Relaxed structures: CdAl4P4Te

A uniaxial stress strained CdAl4P4Te along [11-20]. Positive strain is tensile. Indices refer to the conventional cell of the ordered crystal (R3m). The atoms and the rest of the lattice relaxed, so that the only stress is the imposed one.

CdAl4P4Te (R3m), relaxed in r2SCAN (our DFT code):
{"group": "R3m", "cell": {"a": 3.963, "c": 50.265}, "sites": [["Al", "3a", 0, 0, 0.2034], ["Al", "3a", 0, 0, 0.4125], ["Al", "3a", 0, 0, 0.599], ["Al", "3a", 0, 0, 0.8079], ["Cd", "3a", 0, 0, 0.9962], ["P", "3a", 0, 0, 0.156], ["P", "3a", 0, 0, 0.5515], ["P", "3a", 0, 0, 0.7604], ["P", "3a", 0, 0, 0.9468], ["Te", "3a", 0, 0, 0.3606]]}

CdAl4P4Te (R3m), relaxed in HISS (our DFT code):
{"group": "R3m", "cell": {"a": 3.947, "c": 50.054}, "sites": [["Al", "3a", 0, 0, 0.1922], ["Al", "3a", 0, 0, 0.401], ["Al", "3a", 0, 0, 0.5876], ["Al", "3a", 0, 0, 0.7966], ["Cd", "3a", 0, 0, 0.0036], ["P", "3a", 0, 0, 0.0531], ["P", "3a", 0, 0, 0.2397], ["P", "3a", 0, 0, 0.4485], ["P", "3a", 0, 0, 0.8441], ["Te", "3a", 0, 0, 0.6394]]}

CdAl4P4Te (R3m), -2% uniaxial strain along [11-20], relaxed in r2SCAN (our DFT code):
{"group": "Cm", "cell": {"a": 6.907, "b": 3.883, "c": 16.988, "beta": 98.28}, "sites": [["Al", "2a", 0.0991, 0.5, 0.7968], ["Al", "2a", 0.2039, 0, 0.61], ["Al", "2a", 0.3084, 0.5, 0.4234], ["Al", "2a", 0.413, 0, 0.2372], ["Cd", "2a", 0.4995, 0.5, 0.9883], ["P", "2a", 0.0504, 0.5, 0.6549], ["P", "2a", 0.1549, 0, 0.4682], ["P", "2a", 0.2593, 0.5, 0.2815], ["P", "2a", 0.4453, 0.5, 0.8407], ["Te", "2a", 0.3606, 0, 0.0823]]}

CdAl4P4Te (R3m), -2% uniaxial strain along [11-20], relaxed in PBEsol (our DFT code):
{"group": "Cm", "cell": {"a": 6.893, "b": 3.874, "c": 16.915, "beta": 98.32}, "sites": [["Al", "2a", 0.0993, 0.5, 0.7974], ["Al", "2a", 0.204, 0, 0.6103], ["Al", "2a", 0.3084, 0.5, 0.4233], ["Al", "2a", 0.4128, 0, 0.2368], ["Cd", "2a", 0.4998, 0.5, 0.9885], ["P", "2a", 0.0504, 0.5, 0.6551], ["P", "2a", 0.1548, 0, 0.4681], ["P", "2a", 0.259, 0.5, 0.281], ["P", "2a", 0.4454, 0.5, 0.8414], ["Te", "2a", 0.3605, 0, 0.0812]]}

CdAl4P4Te (R3m), -2% uniaxial strain along [11-20], relaxed in HISS (our DFT code):
{"group": "Cm", "cell": {"a": 6.88, "b": 3.868, "c": 16.918, "beta": 98.26}, "sites": [["Al", "2a", 0.0992, 0.5, 0.7968], ["Al", "2a", 0.204, 0, 0.61], ["Al", "2a", 0.3084, 0.5, 0.4233], ["Al", "2a", 0.413, 0, 0.2371], ["Cd", "2a", 0.4994, 0.5, 0.9889], ["P", "2a", 0.0505, 0.5, 0.6548], ["P", "2a", 0.1549, 0, 0.4681], ["P", "2a", 0.2592, 0.5, 0.2812], ["P", "2a", 0.4455, 0.5, 0.8409], ["Te", "2a", 0.3603, 0, 0.0821]]}

CdAl4P4Te (R3m), -2% uniaxial strain along [11-20], relaxed in LDA (CP2K):
{"group": "Cm", "cell": {"a": 6.85, "b": 3.851, "c": 16.796, "beta": 98.32}, "sites": [["Al", "2a", 0.0871, 0.5, 0.7627], ["Al", "2a", 0.1916, 0, 0.5764], ["Al", "2a", 0.2961, 0.5, 0.3898], ["Al", "2a", 0.4008, 0, 0.2028], ["Cd", "2a", 0.0001, 0, 0.0117], ["P", "2a", 0.0548, 0, 0.1593], ["P", "2a", 0.2409, 0, 0.7188], ["P", "2a", 0.3452, 0.5, 0.5319], ["P", "2a", 0.4496, 0, 0.345], ["Te", "2a", 0.1395, 0.5, 0.9185]]}

CdAl4P4Te (R3m), -1% uniaxial strain along [11-20], relaxed in r2SCAN (our DFT code):
{"group": "Cm", "cell": {"a": 6.885, "b": 3.923, "c": 16.95, "beta": 98.03}, "sites": [["Al", "2a", 0.099, 0.5, 0.7969], ["Al", "2a", 0.2037, 0, 0.6102], ["Al", "2a", 0.3081, 0.5, 0.4235], ["Al", "2a", 0.4127, 0, 0.2373], ["Cd", "2a", 0.4979, 0.5, 0.9885], ["P", "2a", 0.051, 0.5, 0.6547], ["P", "2a", 0.1555, 0, 0.4681], ["P", "2a", 0.2598, 0.5, 0.2813], ["P", "2a", 0.446, 0.5, 0.8405], ["Te", "2a", 0.3606, 0, 0.0821]]}

CdAl4P4Te (R3m), -1% uniaxial strain along [11-20], relaxed in PBEsol (our DFT code):
{"group": "Cm", "cell": {"a": 6.87, "b": 3.914, "c": 16.874, "beta": 98.06}, "sites": [["Al", "2a", 0.0993, 0.5, 0.7977], ["Al", "2a", 0.2038, 0, 0.6105], ["Al", "2a", 0.3081, 0.5, 0.4234], ["Al", "2a", 0.4126, 0, 0.2368], ["Cd", "2a", 0.4981, 0.5, 0.9887], ["P", "2a", 0.051, 0.5, 0.655], ["P", "2a", 0.1554, 0, 0.468], ["P", "2a", 0.2596, 0.5, 0.2808], ["P", "2a", 0.4462, 0.5, 0.8413], ["Te", "2a", 0.3604, 0, 0.081]]}

CdAl4P4Te (R3m), -1% uniaxial strain along [11-20], relaxed in HISS (our DFT code):
{"group": "Cm", "cell": {"a": 6.858, "b": 3.908, "c": 16.879, "beta": 98.02}, "sites": [["Al", "2a", 0.0991, 0.5, 0.797], ["Al", "2a", 0.2037, 0, 0.6102], ["Al", "2a", 0.3081, 0.5, 0.4234], ["Al", "2a", 0.4127, 0, 0.2372], ["Cd", "2a", 0.4979, 0.5, 0.9891], ["P", "2a", 0.051, 0.5, 0.6547], ["P", "2a", 0.1554, 0, 0.468], ["P", "2a", 0.2598, 0.5, 0.281], ["P", "2a", 0.4462, 0.5, 0.8408], ["Te", "2a", 0.3604, 0, 0.0819]]}

CdAl4P4Te (R3m), -1% uniaxial strain along [11-20], relaxed in LDA (CP2K):
{"group": "Cm", "cell": {"a": 6.828, "b": 3.89, "c": 16.754, "beta": 98.06}, "sites": [["Al", "2a", 0.0992, 0.5, 0.7976], ["Al", "2a", 0.2038, 0, 0.6105], ["Al", "2a", 0.3081, 0.5, 0.4235], ["Al", "2a", 0.4127, 0, 0.237], ["Cd", "2a", 0.498, 0.5, 0.9888], ["P", "2a", 0.051, 0.5, 0.655], ["P", "2a", 0.1554, 0, 0.468], ["P", "2a", 0.2597, 0.5, 0.2809], ["P", "2a", 0.446, 0.5, 0.8407], ["Te", "2a", 0.3604, 0, 0.0812]]}

CdAl4P4Te (R3m), +1% uniaxial strain along [11-20], relaxed in r2SCAN (our DFT code):
{"group": "Cm", "cell": {"a": 6.841, "b": 4.002, "c": 16.871, "beta": 97.51}, "sites": [["Al", "2a", 0.0878, 0.5, 0.7624], ["Al", "2a", 0.1924, 0, 0.5763], ["Al", "2a", 0.2968, 0.5, 0.3896], ["Al", "2a", 0.401, 0, 0.2028], ["Cd", "2a", 0.0053, 0, 0.0111], ["P", "2a", 0.0524, 0, 0.1597], ["P", "2a", 0.2391, 0, 0.719], ["P", "2a", 0.3435, 0.5, 0.5322], ["P", "2a", 0.4479, 0, 0.3455], ["Te", "2a", 0.1393, 0.5, 0.9183]]}

CdAl4P4Te (R3m), +1% uniaxial strain along [11-20], relaxed in PBEsol (our DFT code):
{"group": "Cm", "cell": {"a": 6.823, "b": 3.993, "c": 16.79, "beta": 97.52}, "sites": [["Al", "2a", 0.0882, 0.5, 0.7629], ["Al", "2a", 0.1926, 0, 0.5763], ["Al", "2a", 0.2968, 0.5, 0.3892], ["Al", "2a", 0.4006, 0, 0.202], ["Cd", "2a", 0.005, 0, 0.0108], ["P", "2a", 0.052, 0, 0.159], ["P", "2a", 0.2394, 0, 0.7195], ["P", "2a", 0.3436, 0.5, 0.5323], ["P", "2a", 0.4478, 0, 0.3452], ["Te", "2a", 0.1395, 0.5, 0.9194]]}

CdAl4P4Te (R3m), +1% uniaxial strain along [11-20], relaxed in HISS (our DFT code):
{"group": "Cm", "cell": {"a": 6.814, "b": 3.986, "c": 16.8, "beta": 97.52}, "sites": [["Al", "2a", 0.0878, 0.5, 0.7626], ["Al", "2a", 0.1924, 0, 0.5764], ["Al", "2a", 0.2968, 0.5, 0.3896], ["Al", "2a", 0.401, 0, 0.2027], ["Cd", "2a", 0.0051, 0, 0.0105], ["P", "2a", 0.0524, 0, 0.1595], ["P", "2a", 0.2392, 0, 0.7192], ["P", "2a", 0.3435, 0.5, 0.5323], ["P", "2a", 0.448, 0, 0.3456], ["Te", "2a", 0.1393, 0.5, 0.9185]]}

CdAl4P4Te (R3m), +1% uniaxial strain along [11-20], relaxed in LDA (CP2K):
{"group": "Cm", "cell": {"a": 6.782, "b": 3.969, "c": 16.673, "beta": 97.53}, "sites": [["Al", "2a", 0.088, 0.5, 0.7628], ["Al", "2a", 0.1924, 0, 0.5763], ["Al", "2a", 0.2967, 0.5, 0.3892], ["Al", "2a", 0.4007, 0, 0.2021], ["Cd", "2a", 0.0053, 0, 0.0108], ["P", "2a", 0.0522, 0, 0.1595], ["P", "2a", 0.2393, 0, 0.7194], ["P", "2a", 0.3435, 0.5, 0.5323], ["P", "2a", 0.4478, 0, 0.3452], ["Te", "2a", 0.1396, 0.5, 0.9192]]}

CdAl4P4Te (R3m), +2% uniaxial strain along [11-20], relaxed in r2SCAN (our DFT code):
{"group": "Cm", "cell": {"a": 6.818, "b": 4.042, "c": 16.831, "beta": 97.23}, "sites": [["Al", "2a", 0.0991, 0.5, 0.7974], ["Al", "2a", 0.2029, 0, 0.6106], ["Al", "2a", 0.3073, 0.5, 0.4239], ["Al", "2a", 0.412, 0, 0.2377], ["Cd", "2a", 0.4931, 0.5, 0.9891], ["P", "2a", 0.0525, 0.5, 0.6544], ["P", "2a", 0.1569, 0, 0.4677], ["P", "2a", 0.2614, 0.5, 0.2809], ["P", "2a", 0.4483, 0.5, 0.8402], ["Te", "2a", 0.3607, 0, 0.0815]]}

CdAl4P4Te (R3m), +2% uniaxial strain along [11-20], relaxed in PBEsol (our DFT code):
{"group": "Cm", "cell": {"a": 6.798, "b": 4.032, "c": 16.747, "beta": 97.23}, "sites": [["Al", "2a", 0.0884, 0.5, 0.7628], ["Al", "2a", 0.1929, 0, 0.5762], ["Al", "2a", 0.297, 0.5, 0.3891], ["Al", "2a", 0.4006, 0, 0.2019], ["Cd", "2a", 0.0068, 0, 0.0106], ["P", "2a", 0.0512, 0, 0.1591], ["P", "2a", 0.2389, 0, 0.7197], ["P", "2a", 0.3431, 0.5, 0.5324], ["P", "2a", 0.4473, 0, 0.3454], ["Te", "2a", 0.1395, 0.5, 0.9196]]}

CdAl4P4Te (R3m), +2% uniaxial strain along [11-20], relaxed in HISS (our DFT code):
{"group": "Cm", "cell": {"a": 6.791, "b": 4.026, "c": 16.76, "beta": 97.25}, "sites": [["Al", "2a", 0.088, 0.5, 0.7624], ["Al", "2a", 0.1926, 0, 0.5763], ["Al", "2a", 0.2971, 0.5, 0.3895], ["Al", "2a", 0.4011, 0, 0.2026], ["Cd", "2a", 0.0067, 0, 0.0103], ["P", "2a", 0.0518, 0, 0.1596], ["P", "2a", 0.2386, 0, 0.7194], ["P", "2a", 0.343, 0.5, 0.5325], ["P", "2a", 0.4475, 0, 0.3457], ["Te", "2a", 0.1393, 0.5, 0.9187]]}

CdAl4P4Te (R3m), +2% uniaxial strain along [11-20], relaxed in LDA (CP2K):
{"group": "Cm", "cell": {"a": 6.757, "b": 4.008, "c": 16.632, "beta": 97.24}, "sites": [["Al", "2a", 0.0993, 0.5, 0.798], ["Al", "2a", 0.2031, 0, 0.6109], ["Al", "2a", 0.3074, 0.5, 0.4239], ["Al", "2a", 0.4118, 0, 0.2374], ["Cd", "2a", 0.4928, 0.5, 0.9894], ["P", "2a", 0.0528, 0.5, 0.6546], ["P", "2a", 0.1571, 0, 0.4676], ["P", "2a", 0.2614, 0.5, 0.2804], ["P", "2a", 0.4486, 0.5, 0.8404], ["Te", "2a", 0.3602, 0, 0.0806]]}

CdAl4P4Te (R3m), +2% uniaxial strain along [11-20], other dimensions held, relaxed in r2SCAN (our DFT code):
{"group": "Cm", "cell": {"a": 6.863, "b": 4.042, "c": 16.911, "beta": 97.77}, "sites": [["Al", "2a", 0.0901, 0.5, 0.7624], ["Al", "2a", 0.1934, 0, 0.5762], ["Al", "2a", 0.2968, 0.5, 0.3895], ["Al", "2a", 0.3998, 0, 0.2027], ["Cd", "2a", 0.0052, 0, 0.0108], ["P", "2a", 0.0506, 0, 0.1598], ["P", "2a", 0.2408, 0, 0.7191], ["P", "2a", 0.3438, 0.5, 0.5323], ["P", "2a", 0.4472, 0, 0.3456], ["Te", "2a", 0.1378, 0.5, 0.9186]]}

CdAl4P4Te (R3m), +2% uniaxial strain along [11-20], other dimensions held, relaxed in PBEsol (our DFT code):
{"group": "Cm", "cell": {"a": 6.847, "b": 4.032, "c": 16.832, "beta": 97.79}, "sites": [["Al", "2a", 0.0909, 0.5, 0.7629], ["Al", "2a", 0.1937, 0, 0.5763], ["Al", "2a", 0.2969, 0.5, 0.3891], ["Al", "2a", 0.3996, 0, 0.2019], ["Cd", "2a", 0.0044, 0, 0.0105], ["P", "2a", 0.0502, 0, 0.159], ["P", "2a", 0.2414, 0, 0.7197], ["P", "2a", 0.344, 0.5, 0.5324], ["P", "2a", 0.4471, 0, 0.3453], ["Te", "2a", 0.1374, 0.5, 0.9197]]}

CdAl4P4Te (R3m), +2% uniaxial strain along [11-20], other dimensions held, relaxed in HISS (our DFT code):
{"group": "Cm", "cell": {"a": 6.836, "b": 4.026, "c": 16.84, "beta": 97.78}, "sites": [["Al", "2a", 0.0899, 0.5, 0.7625], ["Al", "2a", 0.1933, 0, 0.5763], ["Al", "2a", 0.2968, 0.5, 0.3895], ["Al", "2a", 0.4, 0, 0.2026], ["Cd", "2a", 0.0052, 0, 0.0102], ["P", "2a", 0.0507, 0, 0.1595], ["P", "2a", 0.2406, 0, 0.7194], ["P", "2a", 0.3437, 0.5, 0.5324], ["P", "2a", 0.4473, 0, 0.3456], ["Te", "2a", 0.138, 0.5, 0.9188]]}

CdAl4P4Te (R3m), +2% uniaxial strain along [11-20], other dimensions held, relaxed in LDA (CP2K):
{"group": "Cm", "cell": {"a": 6.806, "b": 4.008, "c": 16.714, "beta": 97.8}, "sites": [["Al", "2a", 0.0908, 0.5, 0.7628], ["Al", "2a", 0.1937, 0, 0.5762], ["Al", "2a", 0.2969, 0.5, 0.3891], ["Al", "2a", 0.3996, 0, 0.2019], ["Cd", "2a", 0.0043, 0, 0.0104], ["P", "2a", 0.0504, 0, 0.1595], ["P", "2a", 0.2414, 0, 0.7196], ["P", "2a", 0.344, 0.5, 0.5324], ["P", "2a", 0.4472, 0, 0.3453], ["Te", "2a", 0.1374, 0.5, 0.9196]]}
